Relaxed structures: F-43m CuCl(110) on I-42d CuAlS2(101)

3 cells of CuCl(110) on 2 of CuAlS2(101), with [001] along [010]; the film is strained by +3.5% and −1.0% in the plane and −1.2% along its normal. The learned potential PET-MAD placed the film on the substrate, for up to three pairs of terminations. DFT then relaxed up to 6 Å on each side of the interface, with the rest of the substrate held and the rest of the film rigid, and the same atoms of each slab alone.

The interface (16 Al, 36 Cl, 52 Cu and 32 S atoms), relaxed in r2SCAN+rVV10:
136
Lattice="5.2772 0 0 0 11.7037 0 0 0 53.76" pbc="T T F"
S 3.625 3.98 6.595
S 0.986 9.832 6.595
Cu 5.18 2.683 7.204
Cu 2.542 8.535 7.204
Cu 4.951 5.254 7.833
Cu 2.312 11.106 7.833
S 1.429 1.525 8.134
S 4.068 7.377 8.134
Al 2.724 3.387 8.537
Al 0.085 9.239 8.537
S 1.389 5.112 9.251
S 4.028 10.964 9.251
Al 5.268 1.062 9.833
Al 2.629 6.914 9.833
S 3.947 2.801 10.39
S 1.308 8.653 10.39
Cu 5.276 4.571 10.994
Cu 2.637 10.423 10.994
S 1.284 0.474 11.589
S 3.923 6.326 11.589
Cu 2.639 2.234 12.178
Cu 0 8.086 12.178
S 1.319 4.01 12.798
S 3.958 9.862 12.798
Al 2.639 5.755 13.355
Al 0 11.607 13.355
S 3.993 1.663 13.944
S 1.354 7.515 13.944
Al 0 3.424 14.533
Al 2.639 9.276 14.533
S 3.958 5.169 15.091
S 1.319 11.02 15.091
Cu 2.639 1.093 15.711
Cu 0 6.945 15.711
S 1.284 2.853 16.299
S 3.923 8.705 16.299
Cu 2.639 4.614 16.888
Cu 0 10.466 16.888
S 3.958 0.538 17.508
S 1.319 6.39 17.508
Al 0 2.283 18.066
Al 2.639 8.134 18.066
S 3.993 4.043 18.655
S 1.354 9.895 18.655
Al 0.004 5.803 19.248
Al 2.638 11.655 19.25
S 1.311 1.694 19.815
S 3.959 7.551 19.794
Cu 2.646 3.46 20.417
Cu 5.247 9.345 20.387
S 1.302 5.223 21.008
S 3.928 11.098 21.021
Cu 0.007 1.138 21.64
Cu 2.612 7.015 21.574
S 3.964 2.931 22.226
S 1.306 8.805 22.157
Al 0.009 4.683 22.779
Al 2.679 10.471 22.808
S 4.022 6.465 23.296
S 1.432 0.592 23.362
Al 5.271 8.25 23.903
Al 2.674 2.367 23.981
S 1.296 4.056 24.547
Cu 5.019 0 24.592
S 3.856 9.85 24.613
Cu 2.62 5.825 24.905
Cl 1.262 7.697 25.546
Cl 3.84 1.743 25.725
Cu 0.327 4.051 26.508
Cl 3.807 5.358 26.854
Cl 0.757 10.87 27.894
Cl 0.914 2.948 28.439
Cu 2.286 4.742 28.42
Cl 1.089 6.802 28.603
Cu 1.384 8.978 28.959
Cu 1.724 0.785 29.053
Cu 4.807 7.442 30.044
Cu 5.161 10.846 29.984
Cl 3.569 1.126 30.233
Cu 4.58 3.214 30.152
Cl 3.416 9.174 30.188
Cl 3.581 5.204 30.362
Cu 2.034 1.191 32.066
Cl 0.786 3.141 32.069
Cu 2.034 5.092 32.066
Cl 0.786 7.042 32.069
Cu 2.034 8.993 32.066
Cl 0.786 10.943 32.069
Cl 3.424 1.19 33.931
Cu 4.672 3.142 33.928
Cl 3.424 5.092 33.931
Cu 4.672 7.043 33.928
Cl 3.424 8.993 33.931
Cu 4.672 10.944 33.928
Cu 2.034 1.191 35.79
Cl 0.786 3.141 35.793
Cu 2.034 5.092 35.79
Cl 0.786 7.042 35.793
Cu 2.034 8.993 35.79
Cl 0.786 10.943 35.793
Cl 3.424 1.19 37.655
Cu 4.672 3.142 37.652
Cl 3.424 5.092 37.655
Cu 4.672 7.043 37.652
Cl 3.424 8.993 37.655
Cu 4.672 10.944 37.652
Cu 2.034 1.191 39.514
Cl 0.786 3.141 39.517
Cu 2.034 5.092 39.514
Cl 0.786 7.042 39.517
Cu 2.034 8.993 39.514
Cl 0.786 10.943 39.517
Cl 3.424 1.19 41.379
Cu 4.672 3.142 41.375
Cl 3.424 5.092 41.379
Cu 4.672 7.043 41.375
Cl 3.424 8.993 41.379
Cu 4.672 10.944 41.375
Cl 0.984 3.145 43.056
Cl 0.984 7.047 43.056
Cl 0.984 10.948 43.056
Cu 2.157 1.182 43.588
Cu 2.157 5.083 43.588
Cu 2.157 8.985 43.588
Cl 3.859 1.245 45.073
Cl 3.859 5.147 45.073
Cl 3.859 9.048 45.073
Cu 0.234 3.228 45.164
Cu 0.234 7.129 45.164
Cu 0.234 11.03 45.164
Cu 1.803 1.246 46.13
Cu 1.803 5.147 46.13
Cu 1.803 9.048 46.13
Cl 1.154 3.193 47.17
Cl 1.154 7.094 47.17
Cl 1.154 10.995 47.17

The strained slab of F-43m CuCl(110) alone (36 Cl and 36 Cu atoms), relaxed in r2SCAN+rVV10:
72
Lattice="5.2772 0 0 0 11.7037 0 0 0 34.56" pbc="T T F"
Cl 3.737 9.183 6.825
Cl 3.76 5.332 6.866
Cl 3.845 1.331 7.066
Cu 4.391 3.41 7.863
Cu 4.457 7.297 7.87
Cu 4.575 11.013 7.854
Cu 2.668 1.874 8.9
Cu 2.848 5.562 8.883
Cu 2.865 9.379 8.868
Cl 1.119 3.513 9.011
Cl 1.195 7.302 8.958
Cl 1.252 11.172 8.98
Cu 4.779 7.023 10.43
Cu 4.829 10.877 10.437
Cu 4.693 3.085 10.458
Cl 3.592 1.157 10.909
Cl 3.608 5.119 10.959
Cl 3.614 9.002 10.956
Cu 2.026 1.192 12.631
Cl 0.778 3.142 12.634
Cu 2.026 5.093 12.631
Cl 0.778 7.043 12.634
Cu 2.026 8.995 12.631
Cl 0.778 10.944 12.634
Cl 3.417 1.191 14.496
Cu 4.665 3.143 14.493
Cl 3.417 5.093 14.496
Cu 4.665 7.044 14.493
Cl 3.417 8.994 14.496
Cu 4.665 10.945 14.493
Cu 2.026 1.192 16.355
Cl 0.778 3.142 16.358
Cu 2.026 5.093 16.355
Cl 0.778 7.043 16.358
Cu 2.026 8.995 16.355
Cl 0.778 10.944 16.358
Cl 3.417 1.191 18.22
Cu 4.665 3.143 18.217
Cl 3.417 5.093 18.22
Cu 4.665 7.044 18.217
Cl 3.417 8.994 18.22
Cu 4.665 10.945 18.217
Cu 2.026 1.192 20.079
Cl 0.778 3.142 20.082
Cu 2.026 5.093 20.079
Cl 0.778 7.043 20.082
Cu 2.026 8.995 20.079
Cl 0.778 10.944 20.082
Cl 3.417 1.191 21.944
Cu 4.665 3.143 21.941
Cl 3.417 5.093 21.944
Cu 4.665 7.044 21.941
Cl 3.417 8.994 21.944
Cu 4.665 10.945 21.941
Cl 0.977 3.147 23.621
Cl 0.977 7.048 23.621
Cl 0.977 10.949 23.621
Cu 2.15 1.183 24.153
Cu 2.15 5.085 24.153
Cu 2.15 8.986 24.153
Cl 3.852 1.246 25.639
Cl 3.852 5.148 25.639
Cl 3.852 9.049 25.639
Cu 0.227 3.229 25.729
Cu 0.227 7.13 25.729
Cu 0.227 11.031 25.729
Cu 1.796 1.247 26.695
Cu 1.796 5.148 26.695
Cu 1.796 9.049 26.695
Cl 1.147 3.194 27.735
Cl 1.147 7.095 27.735
Cl 1.147 10.996 27.735

The interface (16 Al, 36 Cl, 52 Cu and 32 S atoms), relaxed in r2SCAN+rVV10:
136
Lattice="5.2772 0 0 0 11.7037 0 0 0 53.76" pbc="T T F"
S 1.328 1.626 6.834
S 3.966 7.478 6.834
S 1.307 5.178 7.766
S 3.946 11.03 7.766
Al 2.225 3.203 7.992
Al 4.864 9.055 7.992
Al 0.011 0.973 8.472
Al 2.65 6.825 8.472
S 4.05 2.791 9.176
S 1.412 8.643 9.176
Cu 0.157 4.574 9.635
Cu 2.795 10.426 9.635
S 1.29 0.417 10.289
S 3.929 6.269 10.289
Cu 2.597 2.208 10.838
Cu 5.235 8.059 10.838
S 1.332 4.004 11.515
S 3.97 9.855 11.515
Al 2.639 5.755 12.063
Al 0 11.607 12.063
S 3.993 1.663 12.652
S 1.354 7.515 12.652
Al 0 3.424 13.241
Al 2.639 9.276 13.241
S 3.958 5.169 13.798
S 1.319 11.02 13.798
Cu 2.639 1.093 14.418
Cu 0 6.945 14.418
S 1.284 2.853 15.007
S 3.923 8.705 15.007
Cu 2.639 4.614 15.596
Cu 0 10.466 15.596
S 3.958 0.538 16.215
S 1.319 6.39 16.215
Al 0 2.283 16.773
Al 2.639 8.134 16.773
S 3.993 4.043 17.362
S 1.354 9.895 17.362
Al 0 5.803 17.951
Al 2.639 11.655 17.951
S 1.319 1.696 18.509
S 3.958 7.548 18.509
Cu 2.639 3.472 19.128
Cu 0 9.324 19.128
S 1.28 5.228 19.719
S 3.939 11.086 19.705
Cu 0.009 1.142 20.318
Cu 2.641 6.977 20.3
S 3.97 2.911 20.932
S 1.311 8.753 20.908
Al 2.634 10.493 21.448
Al 0.006 4.649 21.495
S 1.429 0.597 22.034
S 3.969 6.406 22.083
Al 5.257 8.179 22.647
Al 2.743 2.318 22.75
S 1.424 4.13 23.193
S 3.965 9.959 23.189
Cu 5.076 0.211 23.449
Cu 2.423 6.129 23.681
Cu 0.24 2.94 24.548
S 1.008 7.649 24.522
S 3.823 1.633 24.584
Cu 2.45 9.29 24.628
Cu 4.77 7.149 25.997
Cl 3.009 5.712 26.14
Cl 2.013 10.696 26.343
Cl 1.387 2.548 26.614
Cu 3.235 1.05 26.734
Cu 3.176 3.626 27.382
Cu 1.624 5.752 27.92
Cl 4.793 8.155 28.089
Cu 1.2 9.639 28.136
Cl 4.706 0.075 28.212
Cu 5.027 2.275 28.389
Cl 4.907 4.556 28.545
Cu 3.261 0.874 29.686
Cu 3.209 8.575 29.653
Cu 2.931 4.488 29.916
Cl 1.81 2.507 30.064
Cl 1.954 6.559 30.052
Cl 1.98 10.416 30.133
Cl 4.416 0.588 31.847
Cu 0.386 2.539 31.844
Cl 4.416 4.489 31.847
Cu 0.386 6.441 31.844
Cl 4.416 8.39 31.847
Cu 0.386 10.342 31.844
Cu 3.025 0.589 33.706
Cl 1.777 2.539 33.709
Cu 3.025 4.49 33.706
Cl 1.777 6.44 33.709
Cu 3.025 8.391 33.706
Cl 1.777 10.341 33.709
Cl 4.416 0.588 35.571
Cu 0.386 2.539 35.567
Cl 4.416 4.489 35.571
Cu 0.386 6.441 35.567
Cl 4.416 8.39 35.571
Cu 0.386 10.342 35.567
Cu 3.025 0.589 37.429
Cl 1.777 2.539 37.432
Cu 3.025 4.49 37.429
Cl 1.777 6.44 37.432
Cu 3.025 8.391 37.429
Cl 1.777 10.341 37.432
Cl 4.416 0.588 39.294
Cu 0.386 2.539 39.291
Cl 4.416 4.489 39.294
Cu 0.386 6.441 39.291
Cl 4.416 8.39 39.294
Cu 0.386 10.342 39.291
Cu 3.025 0.589 41.153
Cl 1.777 2.539 41.156
Cu 3.025 4.49 41.153
Cl 1.777 6.44 41.156
Cu 3.025 8.391 41.153
Cl 1.777 10.341 41.156
Cl 4.614 0.592 42.834
Cl 4.614 4.494 42.834
Cl 4.614 8.395 42.834
Cu 0.51 2.53 43.365
Cu 0.51 6.432 43.365
Cu 0.51 10.333 43.365
Cu 3.864 0.675 44.942
Cl 2.212 2.594 44.851
Cu 3.864 4.576 44.942
Cl 2.212 6.495 44.851
Cu 3.864 8.477 44.942
Cl 2.212 10.396 44.851
Cu 0.156 2.594 45.908
Cu 0.156 6.495 45.908
Cu 0.156 10.396 45.908
Cl 4.784 0.64 46.948
Cl 4.784 4.541 46.948
Cl 4.784 8.442 46.948
